Relaxed surfaces of HfMo6S14Br2I4Cl6 (C2/m)

Miller indices refer to the conventional cell with roughly a = 21.6 Å, b = 12.9 Å, c = 9.5 Å, beta = 139.3°. A slab's termination, or an adsorbate's site, needn't be the most stable one. Unless it was free, the lattice is the bulk crystal's, which may come from another functional.

A (10-1) slab (6 Br, 18 Cl, 3 Hf, 12 I, 18 Mo and 42 S atoms), relaxed in r2SCAN+rVV10 with the first 57 atoms held:
99
Lattice="12.8648 0 0 0 15.7072 0 0 0 30.599" pbc="T T F"
Cl 4.729 9.589 11.825
Cl 8.136 9.589 11.825
Br 0 10.225 11.902
Mo 1.352 5.753 12.255
Mo 11.513 5.753 12.255
S 1.617 13.147 12.679
S 11.248 13.147 12.679
I 3.576 4.094 12.957
I 9.289 4.094 12.957
S 2.496 7.836 13.036
S 10.369 7.836 13.036
Cl 6.432 12.303 12.981
Mo 0 7.904 13.171
S 0 4.102 13.35
Hf 6.432 9.915 13.564
S 0 0.022 13.778
Mo 0 11.927 13.957
Cl 6.432 7.528 14.147
S 2.496 11.994 14.092
S 10.369 11.994 14.092
I 3.576 0.03 14.171
I 9.289 0.03 14.171
S 1.617 6.684 14.448
S 11.248 6.684 14.448
Mo 1.352 14.078 14.873
Mo 11.513 14.078 14.873
Br 0 9.606 15.225
S 6.432 1.369 15.266
Cl 4.729 10.242 15.302
Cl 8.136 10.242 15.302
S 6.432 13.775 15.667
S 0 0.264 15.786
Cl 1.703 3.797 16.151
Cl 11.162 3.797 16.151
Br 6.432 4.433 16.228
S 0 12.67 16.187
Mo 5.08 15.668 16.58
Mo 7.785 15.668 16.58
S 4.816 7.355 17.004
S 8.049 7.355 17.004
Cl 0 6.511 17.306
I 2.856 14.009 17.282
I 10.008 14.009 17.282
S 3.937 2.045 17.361
S 8.928 2.045 17.361
Mo 6.432 2.112 17.496
S 6.432 14.017 17.675
Hf 0 4.124 17.889
S 6.432 9.937 18.103
Mo 6.432 6.135 18.282
S 3.937 6.203 18.417
S 8.928 6.203 18.417
Cl 0 1.736 18.472
I 2.856 9.945 18.496
I 10.008 9.945 18.496
S 4.816 0.892 18.774
S 8.049 0.892 18.774
Cl 1.807 15.56 7.938
Cl 11.058 15.56 7.938
S 4.831 3.233 8.324
S 8.034 3.233 8.324
Cl 0 2.698 8.674
Hf 0 0.352 9.385
S 6.432 5.805 9.456
Mo 6.432 2.017 9.59
S 3.9 2.096 9.724
S 8.965 2.096 9.724
Br 6.432 15.304 9.82
I 2.867 5.829 9.853
I 9.998 5.829 9.853
Cl 0 13.73 10.242
Mo 5.076 4.152 10.53
Mo 7.789 4.152 10.53
S 0 7.159 10.941
Cl 1.677 0.853 11.268
Cl 11.188 0.853 11.268
S 0 3.868 11.337
S 6.432 6.049 11.455
S 6.432 2.683 11.802
Mo 5.078 8.276 19.198
Mo 7.787 8.276 19.198
Br 6.432 3.821 19.546
S 0 11.29 19.455
Cl 1.701 4.516 19.632
Cl 11.163 4.516 19.632
S 0 7.971 20.015
S 6.432 10.155 20.128
S 6.432 6.871 20.517
Mo 1.349 9.924 20.837
Mo 11.516 9.924 20.837
Br 0 14.541 21.177
S 2.5 12.059 21.44
S 10.364 12.059 21.44
I 3.527 8.234 21.596
I 9.337 8.234 21.596
Mo 0 12.141 21.598
S 0 8.335 22.012
S 1.629 11.039 22.96
S 11.236 11.039 22.96

A (11-1) slab (4 Br, 12 Cl, 2 Hf, 8 I, 12 Mo and 28 S atoms), relaxed in r2SCAN+rVV10 with the first 44 atoms held:
66
Lattice="9.6762 0 0 -0.2745 12.5827 0 0 0 32.8405" pbc="T T F"
S 4.132 6.094 11.846
I 3.713 9.64 11.99
Br 3.805 2.691 12.104
Cl 8.828 6.189 12.286
S 2.227 6.079 12.528
Mo 1.849 1.255 13.156
Mo 1.595 11.137 13.151
S 9.149 1.507 13.314
S 8.895 10.852 13.305
S 6.282 4.488 13.65
S 6.261 7.726 13.66
Mo 3.906 4.74 13.808
Mo 3.885 7.441 13.814
S 3.253 12.499 14.437
Cl 6.328 12.389 14.679
Br 1.949 3.305 14.861
I 1.767 8.938 14.974
S 1.348 12.484 15.118
S 5.545 3.6 15.313
Mo 5.683 6.098 15.323
S 5.508 8.591 15.326
S 3.354 6.081 15.659
I 8.468 6.087 15.981
Cl 8.843 1.52 16.588
Cl 8.593 10.697 16.579
Hf 6.879 12.385 17.072
Cl 5.44 1.491 17.564
Cl 5.189 10.667 17.556
I 5.564 6.1 18.162
S 1.002 6.107 18.484
S 8.524 3.597 18.817
Mo 8.35 6.09 18.82
S 8.487 8.588 18.83
S 2.734 12.287 19.025
I 2.589 3.25 19.169
Br 2.407 8.883 19.282
Cl 7.429 12.381 19.465
S 0.828 12.272 19.706
Mo 0.471 4.747 20.329
Mo 0.45 7.448 20.335
S 7.771 4.462 20.483
S 7.75 7.7 20.493
S 5.137 1.336 20.839
S 4.883 10.681 20.829
Cl 7.555 6.28 7.573
Cl 0.319 4.532 9.46
Cl 0.401 7.877 9.533
I 8.017 12.469 9.471
Hf 8.268 6.235 9.798
Cl 6.622 4.496 10.469
Cl 6.683 8.025 10.486
S 2.045 12.496 11.261
S 0.216 2.405 11.649
S -0.016 9.97 11.638
Mo -0.238 12.477 11.668
Mo 2.743 1.046 20.994
Mo 2.492 10.936 20.99
S 2.163 6.107 21.587
Br 0.523 9.514 22.028
I 0.585 2.51 22.123
S 0.271 6.093 22.303
S 4.343 2.181 22.516
S 4.111 9.815 22.505
Mo 4.296 12.292 22.466
S 2.008 12.273 22.89
I 6.309 12.308 24.233

A (11-1) slab (4 Br, 12 Cl, 2 Hf, 8 I, 12 Mo and 28 S atoms), relaxed in r2SCAN+rVV10 with the first 44 atoms held:
66
Lattice="9.6762 0 0 -0.2745 12.5827 0 0 0 32.8405" pbc="T T F"
S 4.132 6.094 11.846
I 3.713 9.64 11.99
Br 3.805 2.691 12.104
Cl 8.828 6.189 12.286
S 2.227 6.079 12.528
Mo 1.849 1.255 13.156
Mo 1.595 11.137 13.151
S 9.149 1.507 13.314
S 8.895 10.852 13.305
S 6.282 4.488 13.65
S 6.261 7.726 13.66
Mo 3.906 4.74 13.808
Mo 3.885 7.441 13.814
S 3.253 12.499 14.437
Cl 6.328 12.389 14.679
Br 1.949 3.305 14.861
I 1.767 8.938 14.974
S 1.348 12.484 15.118
S 5.545 3.6 15.313
Mo 5.683 6.098 15.323
S 5.508 8.591 15.326
S 3.354 6.081 15.659
I 8.468 6.087 15.981
Cl 8.843 1.52 16.588
Cl 8.593 10.697 16.579
Hf 6.879 12.385 17.072
Cl 5.44 1.491 17.564
Cl 5.189 10.667 17.556
I 5.564 6.1 18.162
S 1.002 6.107 18.484
S 8.524 3.597 18.817
Mo 8.35 6.09 18.82
S 8.487 8.588 18.83
S 2.734 12.287 19.025
I 2.589 3.25 19.169
Br 2.407 8.883 19.282
Cl 7.429 12.381 19.465
S 0.828 12.272 19.706
Mo 0.471 4.747 20.329
Mo 0.45 7.448 20.335
S 7.771 4.462 20.483
S 7.75 7.7 20.493
S 5.137 1.336 20.839
S 4.883 10.681 20.829
Cl 7.548 6.275 7.572
Cl 0.319 4.529 9.447
Cl 0.392 7.884 9.514
I 7.95 12.466 9.517
Hf 8.278 6.232 9.797
Cl 6.629 4.492 10.462
Cl 6.682 8.016 10.48
S 2.042 12.496 11.26
S -0.017 9.97 11.639
S 0.216 2.406 11.65
Mo -0.24 12.477 11.671
Mo 2.743 1.046 20.995
Mo 2.492 10.936 20.991
S 2.163 6.107 21.587
Br 0.522 9.512 22.028
I 0.585 2.511 22.123
S 0.271 6.093 22.303
S 4.342 2.181 22.516
S 4.111 9.816 22.506
Mo 4.296 12.292 22.466
S 2.007 12.273 22.891
I 6.352 12.308 24.188

A (20-3) slab (8 Br, 24 Cl, 4 Hf, 16 I, 24 Mo and 56 S atoms), relaxed in r2SCAN+rVV10 with the first 60 atoms held:
132
Lattice="12.8648 0 0 -6.4324 25.985 0 0 0 28.5282" pbc="T T F"
Mo 6.432 23.043 11.827
S -3.937 23.132 11.949
S 3.937 23.132 11.949
I -2.856 15.153 12.145
I 2.856 15.153 12.145
S 6.432 2.353 12.261
Mo -5.08 25.316 12.372
Mo 5.08 25.316 12.372
S 6.432 15.226 12.531
Cl 1.703 4.895 12.729
Cl 11.162 4.895 12.729
Br 6.432 5.535 12.699
Cl 0 18.737 12.747
S 0 1.35 12.958
S 4.816 8.545 12.979
S 8.049 8.545 12.979
S 4.816 17.955 13.185
S 8.049 17.955 13.185
S 0 25.15 13.206
Cl 0 7.763 13.416
Cl -1.703 21.605 13.434
Cl 1.703 21.605 13.434
Br 6.432 20.965 13.464
S 6.432 11.274 13.632
Mo 5.08 1.184 13.791
Mo 7.785 1.184 13.791
S 6.432 24.147 13.903
I 2.856 11.347 14.018
I 10.008 11.347 14.018
S 3.937 3.368 14.214
S 8.928 3.368 14.214
Mo 6.432 3.457 14.336
Hf 0 5.506 14.389
Mo 6.432 7.555 14.442
S 3.937 7.644 14.563
S 8.928 7.644 14.563
I -3.576 25.65 14.76
I 3.576 25.65 14.76
S 0 12.85 14.875
Mo 5.08 9.828 14.987
Mo 7.785 9.828 14.987
S 0 25.723 15.146
Cl 4.729 15.392 15.344
Cl 8.136 15.392 15.344
Br 0 16.032 15.314
Cl 0 3.249 15.361
S 6.432 11.847 15.572
S -1.617 19.042 15.593
S 1.617 19.042 15.593
S 4.816 2.467 15.799
S 8.049 2.467 15.799
S 0 9.662 15.82
Cl 1.703 6.117 16.049
Cl 11.162 6.117 16.049
Cl 6.432 18.26 16.031
Br 6.432 5.477 16.079
S 0 21.771 16.247
Mo -1.352 11.681 16.405
Mo 1.352 11.681 16.405
S 6.432 8.659 16.517
S -1.601 13.519 7.723
S 1.601 13.519 7.723
Cl 4.625 10.191 7.837
Cl 8.24 10.191 7.837
Cl 6.432 13.105 8.15
S 0 16.241 8.409
I -3.57 16.332 8.796
I 3.57 16.332 8.796
Hf 6.432 10.877 9.217
Mo 0 12.532 9.174
S -2.535 12.634 9.294
S 2.535 12.634 9.294
S 6.432 17.834 9.646
Mo -1.356 14.794 9.745
Mo 1.356 14.794 9.745
Br 0 10.178 9.769
Cl -1.717 20.408 10.093
Cl 1.717 20.408 10.093
Br 6.432 21.035 10.093
S 0 16.821 10.341
Cl 6.432 8.711 10.394
S -4.816 24.034 10.372
S 4.816 24.034 10.372
S 6.432 14.656 10.587
Cl 0 23.288 10.839
S 0 0.768 11.022
Cl 4.761 11.677 10.985
Cl 8.104 11.677 10.985
S 0 13.556 11.244
Mo 5.082 16.666 11.178
Mo 7.783 16.666 11.178
I 3.563 0.871 11.414
I 9.302 0.871 11.414
S -3.936 18.861 11.602
S 3.936 18.861 11.602
Mo 6.432 18.937 11.721
Hf 0 20.995 11.661
I -3.586 21.686 16.427
I 3.586 21.686 16.427
S -2.513 13.875 16.851
S 2.513 13.875 16.851
Mo 0 13.954 16.947
Hf 6.432 15.96 17.069
Mo 0 18.045 17.052
S 6.432 23.205 17.089
S -2.5 18.132 17.173
S 2.5 18.132 17.173
I 3.554 10.146 17.368
I 9.311 10.146 17.368
Mo -1.354 20.31 17.586
Mo 1.354 20.31 17.586
S 0 10.245 17.758
Br 0 0.767 17.978
Cl 6.432 13.768 18.041
S 0 22.322 18.201
S -1.607 12.962 18.41
S 1.607 12.962 18.41
S 6.432 20.107 18.397
Br 0 15.984 18.687
Cl 4.727 16.696 18.667
Cl 8.138 16.696 18.667
Mo -5.083 22.199 18.741
Mo 5.083 22.199 18.741
S -3.93 24.417 18.835
S 3.93 24.417 18.835
Mo 6.432 24.534 18.971
S 0 19.155 19.134
I -2.933 20.721 19.903
I 2.933 20.721 19.903
S 6.432 20.937 20.257
S -4.803 23.775 20.548
S 4.803 23.775 20.548

A (13-2) slab (8 Br, 24 Cl, 4 Hf, 16 I, 24 Mo and 56 S atoms), relaxed in r2SCAN+rVV10 with the first 90 atoms held:
132
Lattice="9.6762 0 0 -1.9477 32.1691 0 0 0 31.1619" pbc="T T F"
Cl 8.843 4.578 11.918
S 2.734 15.616 11.891
S 3.835 31.092 11.919
Mo 0.197 20.823 12.037
Cl 7.429 15.807 12.299
S 7.496 20.58 12.251
S 8.487 11.968 12.527
Mo 4.009 28.661 12.472
S 0.828 15.754 12.559
Br 0.276 25.836 12.645
Cl 8.867 1.256 12.67
S 1.002 9.472 12.743
Hf 7.153 3.011 12.773
S 1.681 28.72 12.803
Cl 5.44 4.767 12.876
Br 2.407 12.356 12.902
S 1.855 22.438 12.987
S 3.872 26.224 13.019
Mo 8.35 9.531 13.074
I 6.795 28.798 13.116
Cl 4.93 22.385 13.247
S 4.863 17.612 13.295
Mo 2.486 17.369 13.509
Cl 5.464 1.445 13.628
S 8.524 7.1 13.628
S -0.051 22.575 13.655
I 2.589 6.84 14.048
S 4.883 14.454 14.008
Mo 2.507 14.735 14.106
Mo 0.45 11.192 14.248
S 7.75 11.473 14.346
I 0.368 19.087 14.306
S 3.008 3.351 14.699
S 4.11 18.827 14.727
Cl 7.17 24.482 14.726
Mo 0.471 8.558 14.845
Cl 7.704 3.542 15.107
S 7.771 8.314 15.059
I 3.891 29.297 15.238
Mo 4.284 16.396 15.28
S 6.814 31.871 15.335
S 1.103 3.489 15.367
Br 0.551 13.57 15.452
Cl 7.194 21.16 15.478
S 1.955 16.455 15.611
Hf 5.48 22.915 15.581
S -0.671 29.376 15.551
Br 2.681 0.091 15.709
Cl 3.766 24.671 15.684
S 2.129 10.173 15.795
S 4.146 13.959 15.827
I 7.069 16.533 15.924
Mo 6.676 29.434 15.882
S 5.137 5.347 16.103
Cl 5.204 10.119 16.055
Mo 2.761 5.103 16.317
Cl 3.79 21.349 16.436
S 6.851 27.003 16.435
S 0.224 10.31 16.463
S 5.158 2.188 16.816
Mo 2.781 2.469 16.914
I 0.916 26.744 16.856
I 0.643 6.821 17.114
Mo -1.223 31.096 17.056
S 6.077 31.377 17.154
S 4.384 6.561 17.534
Cl 7.445 12.216 17.534
S 1.335 23.255 17.507
Mo -1.202 28.462 17.653
Cl 6.031 23.445 17.914
S 6.098 28.218 17.867
I 4.166 17.032 18.046
Mo 4.558 4.131 18.088
S 7.089 19.606 18.143
S -0.571 23.392 18.175
Br 0.825 1.305 18.26
Cl 7.469 8.894 18.286
S 2.23 4.189 18.419
Hf 5.755 10.65 18.389
S -0.396 17.11 18.359
Cl 4.041 12.405 18.492
Br 1.008 19.995 18.517
S 4.421 1.693 18.635
S 0.456 30.076 18.603
Mo 6.951 17.169 18.69
S 3.464 25.25 18.911
Mo 1.087 25.007 19.125
Cl 4.065 9.083 19.244
S 7.125 14.738 19.243
S -1.45 30.214 19.271
Cl 6.368 15.262 7.563
I 6.631 21.141 8.159
S 2.347 27.93 9.088
Cl -0.779 17.022 9.348
S -1.405 24.181 9.643
Cl 8.588 13.688 9.824
Hf 6.962 15.484 9.824
S 0.474 28.01 9.846
S 0.667 21.694 9.892
Cl 5.489 17.491 10.105
Br 2.147 24.623 10.098
Mo 8.059 21.742 10.282
S 4.546 29.87 10.467
Cl 6.437 2.299 10.582
Cl 5.181 14.008 10.656
Mo 2.183 29.641 10.75
I 0.466 31.634 10.68
I 7.075 9.012 10.834
S 8.272 19.302 10.851
I 2.331 19.127 11.247
S 4.593 26.724 11.198
Mo 2.216 26.988 11.306
Mo 0.172 23.437 11.422
S 7.452 23.735 11.448
S 3.493 22.032 19.622
Mo 1.099 22.367 19.72
Mo -0.935 18.833 19.858
I -1.066 26.692 19.909
S 6.367 19.103 19.968
I 5.794 4.701 20.355
I 0.809 14.179 20.45
Mo -0.899 16.179 20.406
S 2.692 26.435 20.374
Cl 6.476 11.312 20.606
S 6.415 15.961 20.698
Mo 2.919 24 20.845
Br -0.86 21.226 21.062
S 0.823 17.815 21.311
S 0.634 24.1 21.271
S 2.707 21.603 21.448
S -1.052 17.886 22.074
I 4.911 24.39 22.579

A (13-2) slab (8 Br, 24 Cl, 4 Hf, 16 I, 24 Mo and 56 S atoms), relaxed in r2SCAN+rVV10 with the first 90 atoms held:
132
Lattice="9.6762 0 0 -1.9477 32.1691 0 0 0 31.1619" pbc="T T F"
Cl 8.843 4.578 11.918
S 2.734 15.616 11.891
S 3.835 31.092 11.919
Mo 0.197 20.823 12.037
Cl 7.429 15.807 12.299
S 7.496 20.58 12.251
S 8.487 11.968 12.527
Mo 4.009 28.661 12.472
S 0.828 15.754 12.559
Br 0.276 25.836 12.645
Cl 8.867 1.256 12.67
S 1.002 9.472 12.743
Hf 7.153 3.011 12.773
S 1.681 28.72 12.803
Cl 5.44 4.767 12.876
Br 2.407 12.356 12.902
S 1.855 22.438 12.987
S 3.872 26.224 13.019
Mo 8.35 9.531 13.074
I 6.795 28.798 13.116
Cl 4.93 22.385 13.247
S 4.863 17.612 13.295
Mo 2.486 17.369 13.509
Cl 5.464 1.445 13.628
S 8.524 7.1 13.628
S -0.051 22.575 13.655
I 2.589 6.84 14.048
S 4.883 14.454 14.008
Mo 2.507 14.735 14.106
Mo 0.45 11.192 14.248
S 7.75 11.473 14.346
I 0.368 19.087 14.306
S 3.008 3.351 14.699
S 4.11 18.827 14.727
Cl 7.17 24.482 14.726
Mo 0.471 8.558 14.845
Cl 7.704 3.542 15.107
S 7.771 8.314 15.059
I 3.891 29.297 15.238
Mo 4.284 16.396 15.28
S 6.814 31.871 15.335
S 1.103 3.489 15.367
Br 0.551 13.57 15.452
Cl 7.194 21.16 15.478
S 1.955 16.455 15.611
Hf 5.48 22.915 15.581
S -0.671 29.376 15.551
Br 2.681 0.091 15.709
Cl 3.766 24.671 15.684
S 2.129 10.173 15.795
S 4.146 13.959 15.827
I 7.069 16.533 15.924
Mo 6.676 29.434 15.882
S 5.137 5.347 16.103
Cl 5.204 10.119 16.055
Mo 2.761 5.103 16.317
Cl 3.79 21.349 16.436
S 6.851 27.003 16.435
S 0.224 10.31 16.463
S 5.158 2.188 16.816
Mo 2.781 2.469 16.914
I 0.916 26.744 16.856
I 0.643 6.821 17.114
Mo -1.223 31.096 17.056
S 6.077 31.377 17.154
S 4.384 6.561 17.534
Cl 7.445 12.216 17.534
S 1.335 23.255 17.507
Mo -1.202 28.462 17.653
Cl 6.031 23.445 17.914
S 6.098 28.218 17.867
I 4.166 17.032 18.046
Mo 4.558 4.131 18.088
S 7.089 19.606 18.143
S -0.571 23.392 18.175
Br 0.825 1.305 18.26
Cl 7.469 8.894 18.286
S 2.23 4.189 18.419
Hf 5.755 10.65 18.389
S -0.396 17.11 18.359
Cl 4.041 12.405 18.492
Br 1.008 19.995 18.517
S 4.421 1.693 18.635
S 0.456 30.076 18.603
Mo 6.951 17.169 18.69
S 3.464 25.25 18.911
Mo 1.087 25.007 19.125
Cl 4.065 9.083 19.244
S 7.125 14.738 19.243
S -1.45 30.214 19.271
Cl 6.361 15.242 7.565
I 6.632 21.146 8.157
S 2.347 27.93 9.088
Cl -0.783 17.009 9.34
S -1.406 24.183 9.645
Cl 8.592 13.679 9.822
Hf 6.966 15.475 9.826
S 0.474 28.01 9.846
S 0.667 21.695 9.892
Cl 5.485 17.475 10.099
Br 2.147 24.623 10.098
Mo 8.059 21.744 10.283
S 4.546 29.871 10.467
Cl 6.437 2.302 10.581
Cl 5.19 13.993 10.662
Mo 2.183 29.641 10.75
I 0.467 31.635 10.678
I 7.072 9.013 10.836
S 8.271 19.306 10.85
I 2.331 19.126 11.247
S 4.593 26.724 11.198
Mo 2.216 26.988 11.306
Mo 0.172 23.438 11.423
S 7.452 23.737 11.451
S 3.492 22.03 19.627
Mo 1.099 22.368 19.721
Mo -0.935 18.834 19.858
I -1.068 26.693 19.908
S 6.366 19.104 19.968
I 5.796 4.7 20.353
Mo -0.899 16.18 20.406
S 2.691 26.434 20.374
I 0.811 14.181 20.453
Cl 6.474 11.309 20.606
S 6.415 15.96 20.698
Mo 2.917 24.001 20.846
Br -0.863 21.224 21.062
S 0.822 17.816 21.311
S 0.631 24.102 21.272
S 2.703 21.606 21.454
S -1.053 17.888 22.074
I 4.99 24.375 22.495

A (130) slab (6 Br, 18 Cl, 3 Hf, 12 I, 18 Mo and 42 S atoms), relaxed in r2SCAN+rVV10 with the first 51 atoms held:
99
Lattice="9.5832 0 0 -5.3464 22.2195 0 0 0 30.3637" pbc="T T F"
I 7.943 6.806 12.078
S 4.196 7.129 12.552
S -0.375 20.95 12.619
Cl -3.433 21.116 12.669
S 1.542 21.568 12.806
S 3.417 5.297 12.916
Mo 5.797 5.319 13.199
S 5.608 14.332 13.225
I -2.294 10.818 13.291
Hf 1.412 1.199 13.366
I -0.228 13.8 13.441
S 1.453 10.287 13.507
Mo 1.264 19.299 13.533
S 3.645 19.322 13.816
S 5.519 3.05 13.926
Cl 0.911 3.503 14.063
S 7.436 3.668 14.113
S 2.866 17.49 14.18
I -0.881 17.812 14.654
S 2.232 11.61 14.826
Cl 9.286 0.272 14.865
Mo 4.045 6.409 14.942
S 6.378 6.685 15.025
Mo -0.148 11.434 15.049
Cl 3.122 1.14 15.127
Br 1.458 7.033 15.131
Br 4.191 8.937 15.706
Cl 2.527 14.83 15.709
Mo 5.797 4.536 15.788
S -0.729 9.285 15.812
Mo 1.604 9.561 15.895
S 3.417 4.361 16.011
Cl -3.637 15.698 15.972
I 1.184 20.378 16.182
S -1.787 12.302 16.724
S -2.563 20.7 16.657
Cl 4.738 12.468 16.774
S 0.13 12.92 16.911
S -3.342 18.868 17.021
S 4.196 5.684 17.33
Mo -0.961 18.891 17.304
I 5.877 2.17 17.396
I 7.943 5.152 17.546
Hf 4.237 14.771 17.471
S 0.041 1.639 17.612
Mo -0.148 10.651 17.637
S 2.232 10.674 17.92
S -1.24 16.622 18.031
Cl 3.736 17.074 18.167
S 0.677 17.24 18.217
S 1.453 8.842 18.285
I -0.672 14.544 7.184
Cl 1.045 10.054 8.028
Cl 4.343 11.061 8.302
S 5.678 15.836 8.512
S 4.838 13.991 8.761
Cl 3.669 7.739 9.032
I -0.407 20.622 8.989
Mo -2.382 13.93 9.111
S 2.821 18.876 9.413
Hf 2.724 9.818 9.679
S -2.702 11.678 9.815
S -0.767 12.276 10.048
Cl 2.108 12.075 10.683
S 3.641 20.243 10.669
Mo 5.467 15.053 10.847
S -1.758 15.301 10.874
Mo 1.273 20.087 10.958
Br 2.864 15.677 11.06
Cl 1.134 8.632 11.156
Cl 4.41 9.896 11.614
Br -3.977 17.582 11.639
Cl -0.312 1.347 11.667
Mo -2.382 13.168 11.691
S 0.658 17.971 11.671
Mo 3.015 18.199 11.794
Cl 3.134 2.007 11.865
S 4.822 13.006 11.913
S 0.784 2.943 18.973
Cl 2.54 13.976 19.027
Mo -2.716 19.973 19.041
Mo 7.988 2.763 19.133
Cl 5.968 14.671 19.211
S -0.365 20.221 19.168
Br 4.255 20.597 19.169
I -1.949 9.792 19.422
Br 2.739 0.299 19.813
S 7.379 0.601 19.881
Mo -0.967 18.097 19.876
Mo 0.142 0.868 19.98
S -3.341 17.918 20.146
S 6.292 3.567 20.768
S 8.188 4.213 21.058
S -2.538 19.286 21.423
Mo 7.927 1.922 21.696
I 0.784 17.674 21.833
S 0.699 1.911 22.085
S 9.485 0.066 22.334
I 6.19 1.187 23.575

A (42-3) slab (8 Br, 24 Cl, 4 Hf, 16 I, 24 Mo and 56 S atoms), relaxed in r2SCAN+rVV10 with the first 90 atoms held:
132
Lattice="9.6762 0 0 0.5751 32.3616 0 0 0 31.0848" pbc="T T F"
S 4.982 24.009 11.843
Cl 0.315 2.909 11.897
S 6.669 8.539 11.879
Mo 2.699 19 12.047
S 9.999 19.211 12.257
Cl 9.678 24.004 12.293
Mo 6.807 10.972 12.443
S 3.076 23.843 12.504
S 0.821 27.851 12.504
Cl 0.291 6.228 12.66
I 2.891 13.819 12.732
S 2.976 30.372 12.736
Cl 6.588 2.663 12.842
Hf 8.278 4.446 12.751
S 4.478 10.881 12.767
I 4.563 27.435 12.77
S 6.633 13.402 12.999
S 4.377 17.41 12.998
I 9.592 10.816 13.082
Mo 0.647 30.281 13.06
Cl 7.453 17.25 13.21
S 7.131 22.043 13.246
Mo 4.755 22.253 13.456
S 0.21 0.353 13.624
Cl 6.564 5.983 13.606
S 2.472 17.245 13.66
S 7.111 25.198 13.973
Br 3.805 0.541 14.13
Mo 4.734 24.886 14.06
Br 2.799 20.62 14.164
Mo 2.445 28.637 14.233
S 9.745 28.325 14.32
S 4.132 3.916 14.634
Cl 9.717 15.178 14.688
S 6.394 20.808 14.67
Mo 2.424 31.269 14.838
S 9.724 31.48 15.048
Cl 8.828 3.911 15.084
I 6.689 10.345 15.211
Mo 6.532 23.241 15.234
S 2.227 3.751 15.295
S 9.648 7.759 15.295
S 2.126 10.28 15.527
Hf 8.003 16.715 15.542
Cl 9.693 18.498 15.452
I 2.616 26.088 15.524
I 3.713 7.342 15.561
Cl 6.313 14.933 15.633
S 4.203 23.15 15.558
S 6.358 25.671 15.79
S 4.103 29.68 15.79
Mo 9.474 10.189 15.851
I 9.317 23.085 15.873
S 6.282 1.95 16.037
Cl 7.178 29.519 16.001
Mo 3.906 2.161 16.247
S 9.612 12.622 16.415
Cl 6.289 18.252 16.397
S 2.197 29.514 16.451
S 6.261 5.106 16.764
Mo 3.885 4.793 16.852
Br 3.531 12.81 16.921
Br 1.949 0.528 16.955
Mo 1.595 8.544 17.024
S 8.895 8.232 17.111
S 3.858 16.186 17.425
S 5.545 0.715 17.461
Cl 9.442 27.447 17.479
Mo 1.575 11.177 17.629
S 8.875 11.387 17.839
Cl 8.553 16.181 17.875
Mo 5.683 3.149 18.025
I 6.414 22.614 18.002
S 1.952 16.02 18.086
S 9.373 20.028 18.086
Cl 9.418 30.767 18.243
S 3.354 3.058 18.349
I 1.767 5.996 18.315
S 1.852 22.549 18.318
Hf 7.728 28.984 18.334
I 3.439 19.611 18.352
Cl 6.039 27.202 18.424
S 5.508 5.579 18.581
S 3.253 9.587 18.581
Mo 9.199 22.458 18.642
S 6.007 14.219 18.828
Mo 3.631 14.43 19.038
S 1.348 9.421 19.242
S 9.337 24.892 19.206
Cl 6.015 30.521 19.188
Cl 8.668 24.478 7.538
I 9.135 18.63 8.171
S 5.151 11.704 9.057
Cl 1.566 22.822 9.351
S 1.171 15.625 9.635
S 3.274 11.603 9.803
Hf 9.239 24.279 9.807
Cl 1.128 26.135 9.833
S 3.189 18.145 9.9
I 4.893 15.19 10.007
Cl 7.859 22.217 10.088
Mo 0.906 18.054 10.287
S 7.361 9.778 10.434
Cl 7.558 5.152 10.562
Br 3.426 8.139 10.609
Cl 7.391 25.698 10.599
Mo 4.998 9.982 10.707
I 9.047 30.789 10.818
S 1.07 20.499 10.856
S 7.378 12.922 11.181
Mo 5.001 12.632 11.278
Br 4.646 20.621 11.341
S 0.332 16.041 11.438
Mo 2.725 16.386 11.426
Mo 3.59 17.067 19.64
S 5.98 17.449 19.566
Br 1.665 12.806 19.743
Mo 1.328 20.804 19.808
S 8.628 20.511 19.907
I 6.927 2.588 20.287
S 5.255 13.022 20.289
Mo 1.331 23.456 20.373
Br 2.886 25.312 20.476
Cl 8.45 28.329 20.55
S 8.645 23.651 20.653
Mo 5.435 15.46 20.768
I 1.433 18.228 21.072
S 3.151 15.317 21.184
S 3.068 21.831 21.278
S 5.169 17.847 21.387
S 1.188 21.738 22.027
I 7.433 15.105 22.504
